Relaxed structures: amorphous Nb52Bi30La18 oxide

A learned potential made each cell by melting and quenching, and DFT then relaxed it at 0 K.

A cell of the glass, with its volume free (Bi10La6Nb18O69), relaxed in r2SCAN+rVV10:
103
Lattice="11.6296 0 0 0 11.6296 0 0 0 11.6296" pbc="T T T"
La 1.021 7.489 0.099
Nb 9.676 11.239 0.166
O 10.798 9.665 0.386
O 7.783 7.594 0.545
O 5.727 5.436 0.615
O 6.066 11.548 0.812
O 8.821 4.764 0.945
O 11.024 3.105 1.117
O 10.428 7.074 1.132
Bi 3.203 2.358 1.16
O 3.186 6.644 1.151
Nb 10.652 5.09 1.339
O 8.321 10.006 1.261
Bi 1.081 10.815 1.292
O 3.288 11.039 1.336
O 7.261 2.426 1.399
O 0.952 5.516 1.583
O 9.832 0.431 1.771
Nb 9.261 8.486 1.859
O 5.514 9.271 1.912
O 1.374 8.911 2.219
Nb 4.826 11.053 2.317
O 3.511 4.087 2.38
O 4.585 1.453 2.562
La 9.189 2.511 2.724
Nb 2.528 5.604 2.772
O 1.61 1.57 2.905
O 10.522 9.334 3.026
O 10.306 5.061 3.162
Bi 5.928 7.282 3.24
O 8.281 7.777 3.303
O 6.716 0.048 3.687
O 3.827 6.446 3.866
O 1.157 6.827 3.904
Nb 0.442 8.561 3.93
O 4.174 10.986 4.138
O 7.583 3.306 4.24
O 1.693 4.405 4.228
Nb 1.358 2.463 4.426
O 11.05 3.053 4.509
O 9.332 1.164 4.758
Bi 4.886 1.296 4.906
O 5.773 8.569 4.858
O 6.426 5.791 4.966
Bi 11.257 5.531 5.135
O 10.642 7.716 5.072
O 1.379 9.557 5.14
Nb 7.917 11.614 5.078
O 8.811 10.041 5.247
O 3.049 2.561 5.42
Bi 8.504 7.903 5.636
O 0.65 1.216 5.74
Nb 7.546 4.4 5.673
La 4.225 4.935 5.807
La 3.928 9.277 5.946
O 9.069 5.623 5.983
Nb 10.494 2.273 6.251
O 6.92 0.494 6.595
O 4.021 0.254 6.696
O 6.128 3.814 6.737
O 3.567 6.972 6.739
O 8.865 3.099 6.756
Bi 11.228 10.59 6.84
O 0.024 3.387 7.162
O 10.073 0.733 7.392
O 0.631 6.372 7.513
O 9.546 8.891 7.494
La 2.094 2.115 7.787
O 2.815 4.67 7.769
O 5.239 9.789 7.912
O 1.322 11.505 7.903
Nb 2.375 6.46 8.12
O 2.341 8.742 8.256
Nb 4.909 11.5 8.364
O 4.332 2.3 8.544
La 8.087 1.659 8.559
Bi 10.591 5.542 8.929
O 11.409 9.917 8.951
Nb 1.782 10.17 9.22
Nb 9.813 8.655 9.313
O 8.852 6.988 9.366
O 6.291 0.432 9.498
O 5.202 5.296 9.533
O 3.383 11.291 9.467
O 9.896 2.931 9.6
O 11.313 7.445 9.808
Nb 4.887 3.471 9.879
O 1.222 2.621 9.972
O 2.588 6.563 10.02
O 6.792 3.064 10.165
O 8.796 9.903 10.252
Nb 11.247 2.676 10.807
O 5.072 7.746 10.843
O 8.409 0.861 10.928
O 11.222 4.882 10.903
O 11.14 0.719 11.074
O 3.54 4.151 11.083
Bi 7.55 5.68 11.128
O 1.667 9.788 11.078
Nb 4.278 6.144 11.253
O 4.836 2.055 11.354
Bi 6.532 9.296 11.529
Nb 6.696 1.509 11.625

A cell of the glass, with its volume free (Bi10La6Nb18O69), relaxed in r2SCAN+rVV10:
103
Lattice="11.4301 0 0 0 11.4301 0 0 0 11.4301" pbc="T T T"
La 7.884 7.502 0.616
Bi 8.743 11.205 0.612
Nb 4.903 4.839 0.845
O 0.901 9.171 0.761
Bi 2.497 7.412 0.934
La 5.121 10.223 0.884
O 0.086 5.503 1.32
O 10.572 2.211 1.482
O 2.31 2.288 1.554
O 7.525 9.751 1.582
O 5.167 3.105 1.679
O 10.684 10.971 1.71
O 7.838 3.026 1.945
O 3.609 5.637 1.905
O 2.781 10.677 2.116
Bi 9.816 4.291 2.195
O 4.484 8.374 2.396
Nb 0.971 10.112 2.376
O 6.069 5.331 2.468
O 8.829 6.459 2.561
O 8.673 0.51 2.854
Nb 6.505 3.424 3.115
O 0.887 0.559 3.218
Nb 10.484 1.005 3.231
O 2.077 8.449 3.229
O 5.012 10.904 3.299
La 3.286 1.456 3.488
La 4.648 6.49 3.948
Nb 3.763 9.57 3.854
O 10.462 2.81 4.026
O 11.359 9.489 3.961
Bi 7.353 10.67 4.017
O 5.885 1.889 4.111
O 4.26 3.978 4.204
O 7.702 4.504 4.244
Nb 8.147 6.412 4.338
Bi 0.449 7.275 4.298
O 7.005 7.875 4.284
O 1.684 3.003 4.607
O 2.581 10.725 4.821
O 2.275 5.965 4.851
O 10.451 0.463 5.104
O 9.717 6.755 5.228
O 4.524 8.567 5.207
O 7.82 1.102 5.337
Nb 2.841 4.252 5.356
Nb 11.252 2.641 5.844
O 8.562 10.091 5.819
O 3.969 1.609 5.854
Bi 0.678 10.457 5.936
Nb 5.974 1.472 6.133
O 0.8 8.151 6.188
O 11.397 4.362 6.328
O 7.229 6.182 6.292
O 5.934 10.991 6.263
O 4.476 5.519 6.355
O 6.255 3.367 6.536
O 1.172 1.473 6.631
Nb 8.849 0.318 6.835
La 6.647 8.622 6.766
O 9.84 2.08 6.961
O 2.784 3.595 7.147
Nb 5.96 5.041 7.358
Bi 9.423 5.586 7.419
Nb 2.936 1.448 7.527
O 7.37 1.249 7.772
O 10.358 10.799 7.793
O 8.922 7.799 8.019
O 2.468 11.165 8.005
O 4.922 1.183 8.126
Bi 1.284 7.089 8.067
O 7.929 10.358 8.29
O 5.681 6.977 8.38
O 7.79 4.8 8.652
O 5.32 9.693 8.742
O 3.019 8.218 8.77
Nb 9.684 9.28 8.831
Nb 6.216 11.333 8.832
O 5.14 4.283 8.897
O 10.984 5.671 8.86
O 0.119 8.73 8.91
O 2.662 2.322 9.233
Bi 3.059 4.503 9.231
Nb 4.704 7.849 9.723
O 9.58 1.733 10.035
La 1.847 10.121 10.035
Bi 7.62 3.606 10.377
O 1.32 6.685 10.52
O 6.519 0.151 10.607
O 0.677 3.752 10.551
O 9.248 9.543 10.617
O 4.167 6.315 10.803
O 0.914 1.003 10.851
Nb 11.162 5.708 10.889
O 6.056 8.396 10.949
Nb 10.933 2.349 11.033
O 9.76 6.886 10.961
O 3.652 0.409 11.129
O 3.716 3.651 11.135
O 3.512 8.97 11.153
Nb 2.661 1.923 11.267
O 9.588 4.136 11.283
O 6.635 5.252 11.397

A cell of the glass, with its volume free (Bi11La6Nb17O68), relaxed in r2SCAN+rVV10:
102
Lattice="11.7244 0 0 0 11.7244 0 0 0 11.7244" pbc="T T T"
Bi 11.087 5.539 0.035
O 4.206 11.391 0.135
O 3.353 7.055 0.312
Nb 1.807 7.981 0.289
O 8.769 9.928 0.301
O 9.124 1.2 0.714
O 6.078 8.415 0.686
O 0.088 2.561 0.865
Bi 7.985 3.065 1.044
O 11.075 11.32 0.984
O 1.201 5.906 1.221
La 3.399 4.97 1.526
Nb 6.803 6.975 1.487
Nb 10.849 1.325 1.794
O 5.593 5.5 1.785
O 1.113 8.511 1.921
O 10.602 6.908 2.149
O 8.092 5.167 2.32
La 10.262 9.29 2.273
O 8.253 7.766 2.489
O 6.754 2.214 2.605
O 9.424 2.317 2.865
O 8.785 11.141 2.971
Bi 0.779 6.576 3.259
O 3.187 6.774 3.277
O 5.923 7.558 3.342
O 1.626 4.421 3.364
Nb 9.311 6.023 3.448
O 11.705 1.27 3.489
Nb 7.937 0.908 3.567
O 10.659 4.837 3.73
O 4.049 3.586 3.767
Bi 6.154 4.261 3.945
O 11.466 10.017 4.084
Bi 6.921 9.284 4.302
O 6.433 0.044 4.378
Nb 4.375 7.335 4.549
Bi 4.43 1.344 4.603
O 9.84 7.549 4.733
Bi 10.639 2.523 4.948
O 4.883 9.213 4.895
Nb 2.3 3.977 5.031
O 8.268 5.543 5.135
O 8.694 1.322 5.205
O 2.44 11.048 5.218
O 5.302 5.896 5.329
Nb 0.615 10.934 5.401
O 5.966 2.633 5.464
O 2.859 2.313 5.919
O 0.647 3.787 5.93
O 2.816 5.407 6.007
O 3.154 7.883 6.027
O 11.633 0.847 6.116
O 7.496 8.236 6.126
Nb 9.084 6.878 6.341
O 4.591 0.713 6.771
Bi 6.98 0.835 6.807
O 10.581 6.065 7.044
O 0.386 10.016 7.017
La 3.846 10.067 7.024
O 6.297 10.37 7.01
Bi 5.864 4.831 7.44
Nb 2.842 6.776 7.601
O 9.504 8.379 7.601
O 8.791 11.134 7.621
Nb 7.881 9.538 7.732
O 9.531 2.218 7.848
Nb 3.239 1.75 7.852
O 7.804 6.058 8.003
Bi 11.625 4.293 8.078
O 2.471 0.01 8.222
O 4.377 3.305 8.23
O 1.27 5.91 8.217
O 4.526 6.314 8.214
O 2.329 8.331 8.423
La 11.696 0.311 8.453
O 1.538 2.53 8.499
O 6.873 2.005 8.737
La 11.53 8.127 8.726
Nb 8.718 1.975 9.43
O 7.325 9.068 9.401
O 4.472 10.317 9.435
O 6.308 4.542 9.63
O 3.983 1.418 9.735
Nb 8.149 5.579 9.837
O 9.901 6.199 9.784
O 10.745 10.248 9.877
O 8.126 0.135 10.218
O 10.399 1.257 10.15
Nb 5.266 2.929 10.162
O 8.791 3.759 10.211
O 0.354 4.26 10.324
Nb 3.12 11.147 10.456
O 1.425 0.513 10.569
Bi 1.647 2.611 10.923
O 0.302 7.333 10.946
O 2.13 9.574 11.025
La 6.331 10.322 11.062
Nb 9.724 11.22 11.14
O 4.032 3.735 11.257
O 6.461 2.228 11.382
O 7.639 6.286 11.49

A cell of the glass, with its volume free (Bi9La6Nb17O65), relaxed in r2SCAN+rVV10:
97
Lattice="11.1522 0 0 0 11.1522 0 0 0 11.1522" pbc="T T T"
O 9.583 3.337 0.14
O 7.209 2.068 0.171
O 4.483 6.402 0.22
O 1.253 4.876 0.293
Nb 9.245 1.497 0.366
Nb 5.417 1.966 0.432
O 2.892 2.144 0.487
O 11.067 1.038 0.608
O 1.831 10.481 0.621
O 10.264 6.193 0.794
O 8.121 10.842 0.774
O 5.042 3.692 0.919
Bi 9.057 7.832 1.26
O 3.972 9.065 1.356
Nb 1.768 1.122 1.483
Bi 10.784 4.276 1.787
Nb 3.912 7.018 1.927
O 2.051 7.174 1.898
Bi 6.049 9.944 2.025
O 5.422 1.004 2.088
O 10.611 9.069 2.252
O 9.025 1.648 2.373
Bi 6.445 5.063 2.49
O 5.887 7.643 2.516
O 0.751 2.208 2.828
Bi 1.818 9.149 2.808
O 2.76 0.459 2.873
O 8.697 4.285 3.035
O 4.339 5.562 2.989
O 9.192 7.124 3.271
O 6.347 3.271 3.673
Nb 8.148 2.5 3.762
O 3.642 8.006 3.808
O 8.208 9.753 3.819
O 3.171 3.384 3.886
O 0.573 4.566 4.111
Nb 9.839 8.907 4.081
O 5.495 9.809 4.167
La 4.673 1.505 4.357
Nb 1.524 2.944 4.417
O 7.196 0.955 4.513
O 6.66 6.087 4.481
Nb 5.596 7.7 4.529
O 0.796 8.095 4.501
O 10.831 10.279 5.031
La 9.387 5.473 5.089
Bi 2.266 6.357 5.125
O 9.13 2.881 5.29
O 2.562 1.506 5.51
Nb 7.099 10.423 5.493
O 9.722 7.864 5.702
O 6.833 8.49 5.819
O 4.516 7.041 5.972
O 0.684 2.793 6.314
Nb 0.757 9.133 6.3
O 5.622 0.005 6.451
O 0.329 5.649 6.45
O 2.074 10.401 6.495
O 5.043 2.63 6.625
O 2.874 4.749 6.606
O 2.122 7.845 6.737
O 8.438 10.547 6.744
Bi 5.034 4.926 6.752
O 8.239 5.582 7.222
La 9.605 1.536 7.287
Nb 2.155 1.306 7.378
La 4.027 9.268 7.469
Nb 0.925 4.336 7.598
La 8.581 7.898 7.727
O 10.901 9.069 7.872
O 3.75 0.643 8.03
Nb 5.748 1.556 8.042
O 7.433 2.352 7.958
O 0.499 0.679 8.117
O 10.435 3.671 8.327
O 6.187 7.985 8.284
O 2.227 2.918 8.457
O 4.957 5.516 8.878
O 6.486 11.04 8.906
O 1.602 5.535 9.012
Bi 8.517 4.614 9.116
O 2.31 10.055 9.247
O 10.032 6.243 9.272
O 5.043 2.439 9.586
O 4.163 8.458 9.738
Bi 0.195 10.161 9.743
O 9.106 0.712 9.761
Nb 5.734 7.077 9.824
O 8.989 9.093 9.756
Nb 7.621 10.251 10.205
La 3.304 4.228 10.312
O 7.388 6.384 10.278
Nb 0.403 6.314 10.365
O 0.838 8.058 10.53
Nb 3.453 9.89 10.776
O 4.682 0.076 10.901
O 6.509 8.887 10.934

A cell of the glass, with its volume free (Bi10La6Nb18O69), relaxed in r2SCAN+rVV10:
103
Lattice="11.7088 0 0 0 11.7088 0 0 0 11.7088" pbc="T T T"
O 5.214 2.025 0.134
Nb 5.548 5.873 0.182
O 3.683 5.795 0.354
O 7.038 9.876 0.689
O 2.523 2.731 0.831
Nb 11.476 9.926 0.831
O 9.638 9.968 0.794
O 8.74 4.565 0.893
O 6.447 7.384 0.94
O 0.174 0.037 1.001
Bi 6.96 2.912 1.112
O 0.192 7.811 1.115
La 10.859 5.377 1.379
O 10.876 2.958 1.516
O 7.549 0.751 1.605
Nb 3.985 0.919 1.57
Nb 0.634 1.939 1.551
O 5.744 5.038 1.948
Nb 8.189 10.821 1.977
Bi 3.119 4.419 2.227
O 4.659 11.061 2.215
O 3.07 8.39 2.251
O 1.551 5.995 2.482
O 4.994 2.088 2.611
O 0.517 9.77 2.63
O 2.44 1.001 2.689
Nb 1.401 7.85 2.688
Bi 5.269 9.035 2.71
O 1.267 3.409 2.924
O 9.604 11.447 3.065
O 0.102 1.327 3.521
O 7.201 10.127 3.476
Bi 7.184 5.356 3.611
O 10.451 6.294 3.768
Bi 6.502 1.592 4.219
Bi 11.264 11.032 4.202
O 6.073 6.972 4.345
O 9.862 8.954 4.262
Nb 1.843 2.092 4.413
O 6.164 3.705 4.47
O 0.918 7.954 4.502
O 3.476 3.041 4.564
O 4.539 9.051 4.793
Bi 10.741 4.199 5.142
Nb 10.769 7.545 5.172
Bi 8.079 9.407 5.625
O 1.754 0.724 5.653
O 0.964 3.304 5.7
O 8.415 4.781 5.74
Nb 4.734 7.411 5.761
O 5.222 1.494 5.947
O 4.363 5.447 5.89
O 7.827 1.935 6.021
Nb 4.66 3.575 6.168
O 9.628 10.804 6.211
O 11.384 5.883 6.304
O 2.884 7.56 6.278
Bi 2.182 9.671 6.257
O 9.321 7.68 6.475
O 0.032 8.961 6.591
O 10.149 3.162 6.978
O 6.915 11.055 6.977
Nb 8.289 3.639 7.17
O 3.279 3.371 7.294
O 6.231 3.512 7.316
O 5.6 7.848 7.298
Nb 6.627 1.052 7.394
La 1.951 5.625 7.417
La 0.821 1.867 7.648
Nb 10.835 10.45 7.661
O 1.07 10.92 7.835
O 3.463 9.625 8.063
O 10.717 0.532 8.422
O 8.066 1.723 8.494
O 8.419 4.836 8.709
La 10.097 6.982 8.736
O 5.303 1.184 8.853
O 1.049 3.877 8.907
O 10.079 9.437 8.901
O 0.65 6.823 8.988
O 3.422 6.764 8.973
Nb 4.506 8.306 9.065
O 2.473 1.464 9.404
O 6.076 9.452 9.624
La 2.294 10.787 9.886
O 10.111 3.076 10.022
Bi 9.374 1.112 10.113
Nb 4.207 1.874 10.194
O 3.579 3.64 10.224
O 5.689 7.085 10.306
O 8.508 7.895 10.431
Nb 1.62 3.439 10.617
Nb 8.79 4.317 10.629
O 3.509 8.879 10.59
O 10.114 5.654 10.757
La 1.852 7.157 10.87
O 0.652 9.543 10.938
O 7.947 2.465 11.046
Nb 6.958 8.526 11.013
O 6.632 4.588 11.051
O 0.571 2.003 11.201
O 3.58 0.35 11.398
O 1.049 4.907 11.589

A cell of the glass, with its volume free (Bi11La6Nb17O68), relaxed in r2SCAN+rVV10:
102
Lattice="11.4105 0 0 0 11.4105 0 0 0 11.4105" pbc="T T T"
O 3.35 5.53 0.114
O 8.905 9.319 0.09
Bi 1.856 7.092 0.474
Nb 11.401 1.224 0.622
O 4.172 0.571 1.011
O 9.888 5.555 0.961
O 6.387 10.506 1.009
O 7.984 1.197 1.217
O 1.753 1.535 1.163
O 5.572 7.593 1.404
O 3.452 9.332 1.58
Nb 5.944 0.883 1.717
O 11.178 11.138 1.669
La 5.1 5.158 1.821
O 5.892 2.82 2.049
O 10.643 2.291 2.12
O 8.296 7.766 2.108
Bi 8.149 9.896 2.129
O 7.563 5.309 2.197
Bi 2.661 0.031 2.538
O 2.968 6.994 2.647
Bi 8.047 3.332 2.774
Nb 4.56 8.297 2.783
Nb 9.276 6.363 2.917
O 10.925 7.316 2.982
Bi 0.627 3.747 3.252
O 7.064 0.403 3.362
O 4.704 0.606 3.391
O 3.34 4.417 3.382
O 6.364 9.261 3.436
Bi 9.946 0.635 3.64
O 10.027 4.599 3.649
O 2.409 1.765 3.996
O 4.974 6.685 3.953
O 4.139 9.661 4.234
Bi 0.279 8.697 4.399
O 9.724 9.764 4.436
Bi 4.343 2.716 4.54
O 6.822 3.826 4.521
Nb 2.941 6.024 4.498
O 0.306 0.273 4.648
O 8.641 6.524 4.638
Nb 5.899 10.767 4.622
O 1.125 5.592 4.678
O 9.006 2.074 5.159
O 0.277 2.989 5.188
O 2.579 7.845 5.303
Nb 1.456 1.382 5.748
O 6.198 1.361 5.702
La 6.429 6.016 5.717
O 7.424 10.272 5.734
O 3.814 5.206 5.944
O 10.613 7.858 6.032
Nb 7.567 2.729 6.083
La 10.388 5.211 6.086
Nb 9 9.162 6.198
O 4.775 10.814 6.249
O 2.194 11.104 6.241
O 2.962 2.688 6.335
Nb 3.619 9.166 6.306
O 5.185 8.141 6.585
O 8.257 4.515 6.704
O 7.81 7.82 6.8
O 5.653 3.787 6.941
O 0.566 1.517 7.518
O 9.587 10.122 7.607
Nb 3.91 3.934 7.69
Bi 5.91 0.52 7.874
O 7.638 2.169 7.905
O 2.753 9.015 7.865
O 6.105 6.27 8.22
Nb 6.426 8.196 8.282
O 4.306 1.901 8.391
O 3.416 5.751 8.403
O 10.776 4.115 8.463
La 1.365 10.724 8.603
O 5.522 9.778 8.681
O 2.19 3.421 8.865
Nb 0.525 2.753 9.041
La 7.183 4.269 9.008
O 8.052 8.559 9.252
O 4.766 4.104 9.464
O 7.811 11.337 9.493
O 8.914 5.782 9.798
O 11.09 9.656 9.759
Nb 9.3 10.046 9.842
O 3.274 11.202 9.92
Nb 4.433 6.092 9.967
O 0.852 1.121 10.134
O 5.645 7.72 10.067
O 3.199 7.847 10.439
Bi 3.722 1.829 10.505
O 0.462 6.029 10.48
O 8.594 3.134 10.573
Nb 10.386 4.983 10.675
O 9.821 0.506 10.785
Nb 8.01 1.393 10.76
O 6.043 1.533 10.886
O 11.262 3.226 10.926
Bi 4.522 9.647 10.899
O 6.022 5.416 11.028
La 7.669 7.118 11.34
